Relaxed structures: Pb(001) on HfO2(001) (baddeleyite structure)

The metal film is strained to fit the substrate, and the learned potential PET-MAD placed it. DFT then relaxed the substrate's upper half and the film's two nearest planes, with the rest of the film rigid.

The interface (32 Hf, 64 O and 36 Pb atoms), relaxed in r2SCAN+rVV10:
132
Lattice="10.1846 0 0 0 10.3677 0 0 0 31.4348" pbc="T T F"
O 1.488 1.514 5.5
O 6.58 1.514 5.5
O 1.488 6.698 5.5
O 6.58 6.698 5.5
O 3.795 4.166 5.854
O 8.887 4.166 5.854
O 3.795 9.35 5.854
O 8.887 9.35 5.854
Hf 0.268 0.239 6.414
Hf 5.36 0.239 6.414
Hf 0.268 5.423 6.414
Hf 5.36 5.423 6.414
Hf 2.623 2.763 6.657
Hf 7.715 2.763 6.657
Hf 2.623 7.946 6.657
Hf 7.715 7.946 6.657
O 4.128 1.546 7.155
O 9.22 1.546 7.155
O 4.128 6.729 7.155
O 9.22 6.729 7.155
O 1.038 3.871 7.583
O 6.131 3.871 7.583
O 1.038 9.055 7.583
O 6.131 9.055 7.583
O 1.408 1.202 8.057
O 6.501 1.202 8.057
O 1.408 6.386 8.057
O 6.501 6.386 8.057
O 3.356 3.508 8.587
O 8.449 3.508 8.587
O 3.356 8.692 8.587
O 8.449 8.692 8.587
Hf 5.029 2.372 8.974
Hf 10.122 2.372 8.974
Hf 5.029 7.555 8.974
Hf 10.122 7.555 8.974
Hf 2.172 4.947 9.362
Hf 7.265 4.947 9.362
Hf 2.172 10.131 9.362
Hf 7.265 10.131 9.362
O 3.828 0.927 9.732
O 8.92 0.927 9.732
O 3.828 6.111 9.732
O 8.92 6.111 9.732
O 0.587 3.844 10.377
O 5.68 3.844 10.377
O 0.587 9.028 10.377
O 5.68 9.028 10.377
O 1.058 1.326 10.684
O 6.151 1.327 10.679
O 1.058 6.51 10.687
O 6.152 6.509 10.681
O 2.93 4.262 11.234
O 8.024 4.26 11.23
O 2.93 9.444 11.23
O 8.025 9.442 11.226
Hf 4.584 0.235 11.62
Hf 9.676 0.233 11.625
Hf 4.587 5.415 11.623
Hf 9.678 5.414 11.627
Hf 1.726 2.826 12.014
Hf 6.818 2.827 12.012
Hf 1.722 8.013 12.014
Hf 6.821 8.01 12.01
O 3.415 1.697 12.363
O 8.503 1.693 12.364
O 3.418 6.885 12.359
O 8.51 6.881 12.364
O 0.23 3.964 12.927
O 5.327 3.975 12.931
O 0.233 9.156 12.93
O 5.335 9.165 12.925
O 0.643 1.298 13.416
O 5.737 1.306 13.398
O 0.643 6.479 13.429
O 5.738 6.486 13.41
O 7.692 3.635 13.843
O 2.598 8.816 13.844
O 7.698 8.828 13.834
O 2.595 3.623 13.856
Hf 4.14 2.409 14.284
Hf 9.245 2.435 14.277
Hf 4.132 7.59 14.267
Hf 9.232 7.607 14.28
Hf 1.402 4.958 14.637
Hf 6.483 4.96 14.617
Hf 1.395 10.149 14.624
Hf 6.486 10.158 14.594
O 3.023 0.978 15.08
O 8.099 0.994 15.088
O 3.037 6.168 15.076
O 8.107 6.176 15.084
O 0.128 3.63 15.481
O 5.241 3.61 15.484
O 0.151 8.8 15.485
O 5.255 8.814 15.464
Pb 1.525 1.411 17.804
Pb 8.368 1.403 17.826
Pb 8.399 4.978 17.794
Pb 5.092 5.092 17.814
Pb 5.105 1.364 17.863
Pb 1.647 8.439 17.869
Pb 5.038 8.429 17.949
Pb 1.597 5.089 17.974
Pb 8.347 8.42 17.984
Pb 3.344 3.21 20.038
Pb 10.097 3.23 20.145
Pb 6.7 3.228 20.158
Pb 3.331 6.709 20.312
Pb 6.731 6.674 20.332
Pb 10.095 6.726 20.294
Pb 10.104 10.131 20.253
Pb 3.31 10.166 20.267
Pb 6.717 10.136 20.386
Pb 1.627 1.512 22.944
Pb 5.022 1.512 22.944
Pb 8.417 1.512 22.944
Pb 1.627 4.968 22.944
Pb 5.022 4.968 22.944
Pb 8.417 4.968 22.944
Pb 1.627 8.424 22.944
Pb 5.022 8.424 22.944
Pb 8.417 8.424 22.944
Pb 3.325 3.24 25.421
Pb 6.719 3.24 25.421
Pb 10.114 3.24 25.421
Pb 3.325 6.696 25.421
Pb 6.719 6.696 25.421
Pb 10.114 6.696 25.421
Pb 3.325 10.152 25.421
Pb 6.719 10.152 25.421
Pb 10.114 10.152 25.421

The strained film alone (36 Pb atoms), relaxed in r2SCAN+rVV10:
36
Lattice="10.1846 0 0 0 10.3677 0 0 0 31.4348" pbc="T T F"
Pb 1.618 1.477 17.871
Pb 5.032 1.468 17.882
Pb 8.382 1.453 17.883
Pb 1.628 5.001 17.903
Pb 5.028 5.003 17.873
Pb 8.396 4.994 17.877
Pb 1.625 8.424 17.873
Pb 5.046 8.435 17.891
Pb 8.394 8.429 17.902
Pb 3.327 3.236 20.184
Pb 6.708 3.232 20.197
Pb 10.107 3.235 20.174
Pb 3.329 6.71 20.238
Pb 10.109 6.705 20.235
Pb 3.322 10.146 20.227
Pb 10.105 10.133 20.233
Pb 6.725 6.699 20.264
Pb 6.716 10.137 20.294
Pb 1.627 1.512 22.944
Pb 5.022 1.512 22.944
Pb 8.417 1.512 22.944
Pb 1.627 4.968 22.944
Pb 5.022 4.968 22.944
Pb 8.417 4.968 22.944
Pb 1.627 8.424 22.944
Pb 5.022 8.424 22.944
Pb 8.417 8.424 22.944
Pb 3.325 3.24 25.421
Pb 6.719 3.24 25.421
Pb 10.114 3.24 25.421
Pb 3.325 6.696 25.421
Pb 6.719 6.696 25.421
Pb 10.114 6.696 25.421
Pb 3.325 10.152 25.421
Pb 6.719 10.152 25.421
Pb 10.114 10.152 25.421

The substrate's slab alone (32 Hf and 64 O atoms), relaxed in r2SCAN+rVV10:
96
Lattice="10.1846 0 0 0 10.3677 0 0 0 31.4348" pbc="T T F"
O 1.488 1.514 5.5
O 6.58 1.514 5.5
O 1.488 6.698 5.5
O 6.58 6.698 5.5
O 3.795 4.166 5.854
O 8.887 4.166 5.854
O 3.795 9.35 5.854
O 8.887 9.35 5.854
Hf 0.268 0.239 6.414
Hf 5.36 0.239 6.414
Hf 0.268 5.423 6.414
Hf 5.36 5.423 6.414
Hf 2.623 2.763 6.657
Hf 7.715 2.763 6.657
Hf 2.623 7.946 6.657
Hf 7.715 7.946 6.657
O 4.128 1.546 7.155
O 9.22 1.546 7.155
O 4.128 6.729 7.155
O 9.22 6.729 7.155
O 1.038 3.871 7.583
O 6.131 3.871 7.583
O 1.038 9.055 7.583
O 6.131 9.055 7.583
O 1.408 1.202 8.057
O 6.501 1.202 8.057
O 1.408 6.386 8.057
O 6.501 6.386 8.057
O 3.356 3.508 8.587
O 8.449 3.508 8.587
O 3.356 8.692 8.587
O 8.449 8.692 8.587
Hf 5.029 2.372 8.974
Hf 10.122 2.372 8.974
Hf 5.029 7.555 8.974
Hf 10.122 7.555 8.974
Hf 2.172 4.947 9.362
Hf 7.265 4.947 9.362
Hf 2.172 10.131 9.362
Hf 7.265 10.131 9.362
O 3.828 0.927 9.732
O 8.92 0.927 9.732
O 3.828 6.111 9.732
O 8.92 6.111 9.732
O 0.587 3.844 10.377
O 5.68 3.844 10.377
O 0.587 9.028 10.377
O 5.68 9.028 10.377
O 1.056 1.32 10.68
O 6.148 1.32 10.68
O 1.056 6.504 10.68
O 6.148 6.504 10.68
O 2.944 4.243 11.218
O 8.037 4.243 11.218
O 2.944 9.427 11.218
O 8.037 9.427 11.218
Hf 4.582 0.235 11.625
Hf 9.674 0.235 11.625
Hf 4.582 5.419 11.625
Hf 9.674 5.419 11.625
Hf 1.735 2.82 12.008
Hf 6.827 2.82 12.008
Hf 1.735 8.004 12.008
Hf 6.827 8.004 12.008
O 3.397 1.668 12.402
O 8.489 1.668 12.402
O 3.397 6.852 12.402
O 8.489 6.852 12.402
O 0.267 3.987 12.916
O 5.359 3.987 12.916
O 0.267 9.171 12.916
O 5.359 9.171 12.916
O 0.622 1.32 13.426
O 5.715 1.32 13.426
O 0.622 6.504 13.426
O 5.715 6.504 13.426
O 2.643 3.656 13.817
O 7.735 3.656 13.817
O 2.643 8.84 13.817
O 7.735 8.84 13.817
Hf 4.135 2.424 14.332
Hf 9.227 2.424 14.332
Hf 4.135 7.608 14.332
Hf 9.227 7.608 14.332
Hf 1.404 4.953 14.572
Hf 6.496 4.953 14.572
Hf 1.404 10.137 14.572
Hf 6.496 10.137 14.572
O 2.962 1.029 15.141
O 8.054 1.029 15.141
O 2.962 6.213 15.141
O 8.054 6.213 15.141
O 0.181 3.678 15.48
O 5.274 3.678 15.48
O 0.181 8.862 15.48
O 5.274 8.862 15.48

The strained film alone (36 Pb atoms), relaxed in r2SCAN+rVV10:
36
Lattice="10.1846 0 0 0 10.3677 0 0 0 31.4348" pbc="T T F"
Pb 1.668 1.527 17.606
Pb 5.063 1.527 17.606
Pb 8.457 1.527 17.606
Pb 1.668 4.983 17.606
Pb 5.063 4.983 17.606
Pb 8.457 4.983 17.606
Pb 1.668 8.439 17.606
Pb 5.063 8.438 17.606
Pb 8.457 8.438 17.606
Pb 3.365 3.255 19.946
Pb 6.76 3.255 19.946
Pb 10.155 3.255 19.946
Pb 3.365 6.711 19.946
Pb 6.76 6.711 19.946
Pb 10.155 6.711 19.946
Pb 3.365 10.167 19.946
Pb 6.76 10.167 19.946
Pb 10.155 10.167 19.946
Pb 1.669 1.529 22.66
Pb 5.064 1.529 22.66
Pb 8.459 1.529 22.66
Pb 1.669 4.985 22.66
Pb 5.064 4.985 22.66
Pb 8.459 4.985 22.66
Pb 1.669 8.441 22.66
Pb 5.064 8.441 22.66
Pb 8.459 8.441 22.66
Pb 3.366 3.257 25.137
Pb 6.761 3.257 25.137
Pb 10.156 3.257 25.137
Pb 3.366 6.713 25.137
Pb 6.761 6.713 25.137
Pb 10.156 6.713 25.137
Pb 3.366 10.169 25.137
Pb 6.761 10.169 25.137
Pb 10.156 10.169 25.137
